Triclinic RbTaSICl3 from first principles

RbTaSICl3 was built from RbTaSBr4 (C2; itself a constructed crystal) by replacing Br by Cl, then replacing 25% of the Cl by I in an ordered pattern.

Method
The geometry is from PBEsol (420 eV cutoff). Single-point runs followed with the hybrid HSE06 and the hybrid DD-RSH-CAM.

Computing times, on virtual CPUs of a shared AMD EPYC server
Method | k-points | One run
PBEsol | 6×6×4 | 85 s on 1 CPU
HSE06 | 3×3×2 | 46 s on 1 CPU
DD-RSH-CAM | 3×3×2 | 73 s on 1 CPU
One run is the wall time to compute the 7-atom cell from scratch, at fixed geometry with those k-points, plus any analysis of its bands, orbitals and charges, which differs between methods. One run of DD-RSH-CAM leaves out the run for its permittivity.

Spin-orbit coupling is left out of the properties listed below, though the crystal holds I. The formation energy's elemental references include the I2 molecule and the S8 molecule. DD-RSH-CAM is a range-separated dielectric-dependent hybrid on PBE, with full exact exchange at short range and a share 1/ε∞ at long range. Its range is here the published mean, and isn't fitted. By the cell's electronic permittivity in r2SCAN, 1/ε∞ is 26.2%.

Structure
{"space_group": "P1 (No. 1)", "abc_angstrom": [5.041, 6.877, 7.299], "angles": [68.28, 89.96, 68.96], "sites": [["S", "1a", 0.9919, 0.9921, 0.5076], ["I", "1a", 0.6558, 0.6973, 0.3231], ["Cl", "1a", 0.3822, 0.2453, 0.665], ["Cl", "1a", 0.6559, 0.6873, 0.8158], ["Cl", "1a", 0.3577, 0.2931, 0.1964], ["Rb", "1a", 0.9536, 0.0946, 0.9836], ["Ta", "1a", 0.4248, 0.9903, 0.5085]]}

Properties
Property | Method and value
Band gap (eV) | PBEsol gives 1.92, HSE06 gives 2.93, DD-RSH-CAM gives 4.00
Formation energy (eV/atom) | PBEsol gives −1.371
Volume per atom (Å³) | PBEsol gives 30.97
Mean static permittivity | PBEsol gives 7.7

In PBEsol the gap is indirect; the valence edge is mainly I p and S p; the conduction edge is mainly Ta d. r2SCAN in a DFT program has no result, as it relaxes the crystal to another structure.

Stability
At 0 K, PBEsol finds no imaginary vibration at the zone centre.